Relaxed structures: C2/c LiTa3O8(110) on Pnma YFeO3(100)

1 cell of LiTa3O8(110) on 1 of YFeO3(100), with [001] along [001]; the film is strained by +4.6% and +1.9% in the plane and −1.9% along its normal. The learned potential PET-MAD placed the film on the substrate, for up to three pairs of terminations. DFT then relaxed up to 6 Å on each side of the interface, with the rest of the substrate held and the rest of the film rigid, and the same atoms of each slab alone.

The interface (16 Fe, 6 Li, 96 O, 18 Ta and 16 Y atoms), relaxed in r2SCAN+rVV10:
152
Lattice="5.2531 0 0 0 7.5678 0 0 0 57.6" pbc="T T F"
O 4.383 0.147 6.593
O 4.384 3.639 6.592
O 2.104 1.893 7.206
Y 5.132 5.677 7.215
O 2.956 5.675 7.537
Fe 2.768 0.129 7.563
Fe 2.768 3.657 7.562
Y 5.227 1.895 7.691
O 1.089 4.178 8.534
O 1.091 7.174 8.534
O 3.648 0.385 9.239
O 3.651 3.394 9.237
Y 2.499 5.676 9.831
O 0.587 1.892 9.988
Fe 0.037 0.031 10.216
Fe 0.037 3.754 10.216
O 4.733 5.676 10.335
Y 2.74 1.891 10.63
O 1.603 4.21 11.34
O 1.602 7.141 11.34
O 4.244 0.429 11.906
O 4.244 3.355 11.906
Y 0.099 5.676 12.606
O 2.045 1.892 12.781
Fe 2.627 0 12.998
Fe 2.627 3.784 12.998
O 3.208 5.676 13.215
Y 5.154 1.892 13.391
O 1.009 4.213 14.091
O 1.009 7.139 14.091
O 3.636 0.429 14.7
O 3.636 3.355 14.7
Y 2.527 5.676 15.4
O 0.582 1.892 15.575
Fe 0 0 15.793
Fe 0 3.784 15.793
O 4.672 5.676 16.01
Y 2.726 1.892 16.185
O 1.617 4.213 16.885
O 1.617 7.139 16.885
O 4.244 0.429 17.494
O 4.244 3.355 17.494
Y 0.099 5.676 18.194
O 2.045 1.892 18.369
Fe 2.627 0 18.587
Fe 2.627 3.784 18.587
O 3.208 5.676 18.804
Y 5.154 1.892 18.979
O 1.009 4.213 19.679
O 1.009 7.139 19.679
O 3.636 0.429 20.288
O 3.636 3.355 20.288
Y 2.527 5.676 20.989
O 0.582 1.892 21.164
Fe 0 0 21.381
Fe 0 3.784 21.381
O 4.672 5.676 21.598
Y 2.726 1.892 21.773
O 1.617 4.213 22.474
O 1.617 7.139 22.474
O 4.239 0.411 23.082
O 4.247 3.359 23.087
Y 0.092 5.679 23.749
O 2.052 1.893 23.961
Fe 2.662 3.786 24.203
Fe 2.624 7.552 24.187
O 3.219 5.67 24.451
Y 5.151 1.874 24.566
O 1.031 4.245 25.21
O 0.981 7.126 25.243
O 3.577 0.407 25.885
O 3.661 3.325 25.911
O 0.543 1.929 26.706
Y 2.524 5.688 26.688
Fe 0.122 3.86 26.833
Fe 5.186 7.427 26.863
O 4.653 5.595 27.198
Y 2.653 1.875 27.401
O 1.711 4.036 27.923
O 1.538 7.414 28.066
O 4.382 0.487 28.53
O 2.09 1.808 29.64
Ta 0.569 0.537 29.733
Li 1.189 3.706 29.72
O 4.883 2.365 30.205
O 1.55 6.562 30.486
O 4.104 0.059 31.032
O 2.788 4.079 30.983
Ta 3.299 2.225 31.22
Ta 3.133 5.996 31.401
O 1.558 1.398 32.089
O 4.872 5.293 32.109
O 4.152 2.269 32.921
O 2.308 6.157 33.06
Ta 0.575 1.553 33.743
O 1.217 3.515 33.831
Ta 0.496 5.237 33.801
O 4.903 7.384 33.946
O 2.212 0.904 34.643
O 4.159 5.039 34.739
Ta 3.128 6.803 34.946
Li 3.183 3.176 34.988
O 1.517 5.895 35.445
O 5.091 2.083 35.6
O 3.856 7.055 36.665
O 2.174 3.24 36.819
Ta 0.564 2.33 37.32
Li 0.508 5.957 37.282
O 4.788 4.094 37.527
O 1.482 0.662 37.621
O 4.043 1.749 38.301
O 2.444 5.63 38.382
Ta 3.171 0.028 38.452
Ta 3.144 3.92 38.457
O 1.386 2.959 39.215
O 4.823 6.808 39.228
O 2.227 0.126 40.184
O 4.045 3.839 40.168
Ta 0.444 3.057 40.948
Ta 0.469 6.732 40.94
O 1.171 5.022 41.016
O 4.827 1.335 41.098
O 2.133 2.422 41.777
O 4.08 6.557 41.872
Ta 3.049 0.753 42.08
Li 3.104 4.694 42.122
O 1.438 7.413 42.578
O 5.012 3.6 42.733
O 3.776 1.005 43.798
O 2.095 4.758 43.953
Li 0.429 7.475 44.416
Ta 0.485 3.848 44.454
O 4.709 5.612 44.661
O 1.403 2.18 44.755
O 3.961 3.307 45.472
O 2.389 7.119 45.538
Ta 3.111 5.411 45.583
Ta 3.078 1.521 45.661
O 1.303 4.474 46.343
O 4.696 0.839 46.476
O 2.041 1.634 47.271
O 3.888 5.436 47.374
Ta 0.438 4.629 47.982
Ta 0.339 0.832 48.249
O 4.708 3.029 48.38
O 0.873 6.551 48.369
Li 2.9 6.604 48.694
O 1.905 4.106 49.018
O 3.934 0.653 49.136
Ta 2.985 2.447 49.481
O 1.352 1.432 49.735
O 3.513 2.865 51.058

The strained slab of C2/c LiTa3O8(110) alone (6 Li, 48 O and 18 Ta atoms), relaxed in r2SCAN+rVV10:
72
Lattice="5.2531 0 0 0 7.5678 0 0 0 35.84" pbc="T T F"
O 0.07 0.21 6.569
O 2.255 1.623 7.886
Ta 0.609 0.63 8.139
O 4.916 2.429 8.497
O 1.669 6.537 8.615
Li 0.691 4.073 8.887
O 4.136 0.046 9.245
O 2.707 4.088 9.251
Ta 3.254 2.245 9.377
Ta 3.153 6.009 9.623
O 4.951 5.209 10.251
O 1.554 1.445 10.352
O 4.149 2.225 11.144
O 2.3 6.171 11.268
Ta 0.522 1.562 11.968
Ta 0.485 5.244 12.036
O 1.205 3.529 12.082
O 4.894 7.339 12.152
O 2.197 0.894 12.865
O 4.143 5.03 12.96
Li 3.167 3.167 13.21
Ta 3.112 6.793 13.168
O 1.501 5.886 13.667
O 5.075 2.073 13.821
O 3.84 7.046 14.886
O 2.158 3.231 15.041
Ta 0.548 2.32 15.542
Li 0.492 5.948 15.504
O 4.772 4.084 15.749
O 1.466 0.653 15.843
O 4.027 1.74 16.522
O 2.428 5.62 16.604
Ta 3.155 0.019 16.674
Ta 3.128 3.91 16.679
O 1.37 2.949 17.436
O 4.807 6.799 17.45
O 2.211 0.116 18.406
O 4.029 3.83 18.389
Ta 0.428 3.048 19.17
O 1.155 5.013 19.238
Ta 0.453 6.723 19.162
O 4.811 1.325 19.32
O 2.117 2.412 19.998
O 4.064 6.548 20.094
Ta 3.033 0.744 20.301
Li 3.088 4.685 20.343
O 1.422 7.404 20.8
O 4.996 3.591 20.955
O 3.76 0.996 22.02
O 2.079 4.749 22.174
Li 0.413 7.465 22.637
Ta 0.469 3.838 22.675
O 4.693 5.602 22.882
O 1.387 2.171 22.976
O 3.945 3.298 23.694
Ta 3.095 5.401 23.805
O 2.373 7.11 23.759
Ta 3.062 1.512 23.882
O 1.287 4.464 24.565
O 4.68 0.83 24.698
O 2.025 1.624 25.492
O 3.872 5.426 25.596
Ta 0.422 4.62 26.204
Ta 0.323 0.823 26.471
O 4.692 3.019 26.601
O 0.857 6.542 26.591
Li 2.884 6.595 26.915
O 1.889 4.097 27.239
O 3.918 0.644 27.358
Ta 2.969 2.438 27.703
O 1.336 1.422 27.957
O 3.497 2.856 29.28

The interface (16 Fe, 6 Li, 96 O, 18 Ta and 16 Y atoms), relaxed in r2SCAN+rVV10:
152
Lattice="5.2531 0 0 0 7.5678 0 0 0 60.48" pbc="T T F"
O 4.383 0.147 7.795
O 4.384 3.639 7.794
O 2.104 1.893 8.409
Y 5.132 5.677 8.418
O 2.956 5.675 8.74
Fe 2.768 0.129 8.765
Fe 2.768 3.657 8.765
Y 5.227 1.895 8.893
O 1.089 4.178 9.737
O 1.091 7.174 9.736
O 3.648 0.385 10.442
O 3.651 3.394 10.44
Y 2.499 5.676 11.034
O 0.587 1.892 11.191
Fe 0.037 0.031 11.418
Fe 0.037 3.754 11.419
O 4.733 5.676 11.538
Y 2.74 1.891 11.833
O 1.603 4.21 12.543
O 1.602 7.141 12.543
O 4.244 0.429 13.108
O 4.244 3.355 13.108
Y 0.099 5.676 13.809
O 2.045 1.892 13.984
Fe 2.627 0 14.201
Fe 2.627 3.784 14.201
O 3.208 5.676 14.418
Y 5.154 1.892 14.593
O 1.009 4.213 15.294
O 1.009 7.139 15.294
O 3.636 0.429 15.902
O 3.636 3.355 15.902
Y 2.527 5.676 16.603
O 0.582 1.892 16.778
Fe 0 0 16.995
Fe 0 3.784 16.995
O 4.672 5.676 17.212
Y 2.726 1.892 17.388
O 1.617 4.213 18.088
O 1.617 7.139 18.088
O 4.244 0.429 18.697
O 4.244 3.355 18.697
Y 0.099 5.676 19.397
O 2.045 1.892 19.572
Fe 2.627 0 19.789
Fe 2.627 3.784 19.789
O 3.208 5.676 20.007
Y 5.154 1.892 20.182
O 1.009 4.213 20.882
O 1.009 7.139 20.882
O 3.636 0.429 21.491
O 3.636 3.355 21.491
Y 2.527 5.676 22.191
O 0.582 1.892 22.367
Fe 0 0 22.584
Fe 0 3.784 22.584
O 4.672 5.676 22.801
Y 2.726 1.892 22.976
O 1.617 4.213 23.676
O 1.617 7.139 23.676
O 4.247 0.436 24.295
O 4.223 3.356 24.272
Y 0.111 5.666 24.946
O 2.053 1.883 25.184
Fe 2.658 0.007 25.388
Fe 2.623 3.787 25.399
O 3.234 5.681 25.619
Y 5.137 1.93 25.789
O 0.951 4.17 26.386
O 1.032 7.115 26.419
O 3.64 3.36 27.098
O 3.665 0.442 27.156
Y 2.668 5.711 27.822
O 0.512 1.871 27.981
Fe 0.062 3.862 28.145
Fe 0.158 7.487 28.067
O 4.744 5.718 28.538
Y 2.614 1.966 28.594
O 1.702 4.083 29.009
O 1.726 7.305 29.151
O 4.229 3.165 29.956
Li 0.924 5.659 30.052
O 2.414 4.916 31.376
Ta 3.9 3.758 31.634
O 5.071 5.407 31.75
O 2.773 2.19 32.035
O 0.334 3.139 32.665
O 1.691 7.245 32.749
Ta 1.313 5.415 32.906
Ta 1.333 1.544 33.108
O 4.833 0.887 33.811
O 3.008 4.506 33.774
O 0.359 5.372 34.593
O 2.21 1.751 34.742
Ta 4.011 0.802 35.506
Ta 3.975 4.695 35.451
O 3.288 6.644 35.533
O 4.876 2.954 35.657
O 2.31 4.047 36.34
O 0.363 0.614 36.435
Ta 1.395 2.378 36.643
Li 1.339 6.319 36.685
O 3.005 1.47 37.142
O 4.685 5.226 37.296
O 0.667 2.63 38.361
O 2.348 6.383 38.516
Li 4.014 1.532 38.979
Ta 3.958 5.473 39.017
O 4.987 7.237 39.224
O 3.04 3.805 39.318
O 0.48 4.892 39.997
O 2.078 1.205 40.079
Ta 1.352 3.171 40.149
Ta 1.378 7.063 40.154
O 4.952 2.383 40.925
O 3.136 6.102 40.911
O 2.295 3.269 41.881
O 0.478 6.982 41.864
Ta 4.054 2.307 42.637
Ta 4.079 6.2 42.645
O 3.352 0.597 42.713
O 4.949 4.478 42.795
O 2.389 5.565 43.473
O 0.443 2.132 43.569
Li 1.418 0.27 43.818
Ta 1.474 3.896 43.776
O 3.084 2.988 44.275
O 4.764 6.743 44.43
O 0.746 4.148 45.495
O 2.427 0.334 45.649
Li 4.094 3.05 46.112
Ta 4.037 6.991 46.15
O 5.067 1.187 46.357
O 3.12 5.323 46.451
O 0.555 6.415 47.143
O 2.157 2.737 47.234
Ta 1.424 1.022 47.282
Ta 1.463 4.683 47.347
O 3.206 0.055 48.037
O 5.083 3.979 48.199
O 0.59 0.959 48.97
O 2.444 4.819 49.038
Ta 4.093 0.257 49.67
Ta 4.152 3.944 49.893
O 3.747 2.132 50.093
O 5.107 6.253 50.076
O 2.646 7.241 50.758
O 0.442 3.952 50.968
Ta 1.557 5.644 51.131
O 3.179 4.628 51.498
Li 4.676 4.767 52.626
O 0.89 5.932 52.742

The strained slab of C2/c LiTa3O8(110) alone (6 Li, 48 O and 18 Ta atoms), relaxed in r2SCAN+rVV10:
72
Lattice="5.2531 0 0 0 7.5678 0 0 0 35.84" pbc="T T F"
O 4.562 3.436 6.582
Li 0.772 4.625 6.668
O 2.278 4.74 7.812
Ta 3.896 3.731 8.194
O 5.012 5.427 8.353
O 2.822 2.131 8.572
O 0.359 3.128 9.246
O 1.713 7.231 9.235
Ta 1.301 5.418 9.425
Ta 1.363 1.54 9.638
O 4.867 0.854 10.347
O 3.018 4.551 10.279
O 0.372 5.376 11.116
O 2.237 1.748 11.274
Ta 4.032 0.8 12.033
Ta 3.986 4.702 11.98
O 3.301 6.644 12.077
O 4.889 2.958 12.184
O 2.33 4.048 12.867
O 0.384 0.615 12.963
Ta 1.415 2.379 13.17
Li 1.359 6.321 13.212
O 3.025 1.472 13.669
O 4.705 5.227 13.824
O 0.687 2.631 14.889
O 2.368 6.384 15.044
Li 4.035 1.533 15.507
Ta 3.978 5.474 15.545
O 3.061 3.806 15.846
O 5.008 7.238 15.752
O 0.5 4.893 16.525
O 2.099 1.206 16.606
Ta 1.372 3.172 16.676
Ta 1.399 7.064 16.681
O 3.156 6.103 17.439
O 4.973 2.384 17.453
O 2.316 3.27 18.408
O 0.498 6.983 18.392
O 3.372 0.598 19.241
Ta 4.074 2.308 19.164
Ta 4.099 6.201 19.172
O 4.969 4.479 19.322
O 2.409 5.566 20.001
O 0.463 2.133 20.096
Li 1.439 0.271 20.346
Ta 1.494 3.897 20.304
O 3.105 2.99 20.803
O 4.784 6.745 20.957
O 0.766 4.149 22.022
O 2.447 0.335 22.177
Li 4.114 3.051 22.64
Ta 4.057 6.992 22.678
O 5.087 1.188 22.885
O 3.14 5.324 22.979
O 0.575 6.416 23.671
Ta 1.444 1.023 23.81
O 2.177 2.738 23.762
Ta 1.483 4.684 23.875
O 3.226 0.056 24.564
O 5.103 3.98 24.727
O 0.61 0.961 25.498
O 2.464 4.82 25.566
Ta 4.113 0.258 26.198
Ta 4.172 3.945 26.421
O 3.767 2.134 26.621
O 5.127 6.254 26.604
O 2.666 7.242 27.285
O 0.462 3.953 27.496
Ta 1.577 5.645 27.659
O 3.199 4.629 28.026
Li 4.696 4.768 29.154
O 0.911 5.934 29.27
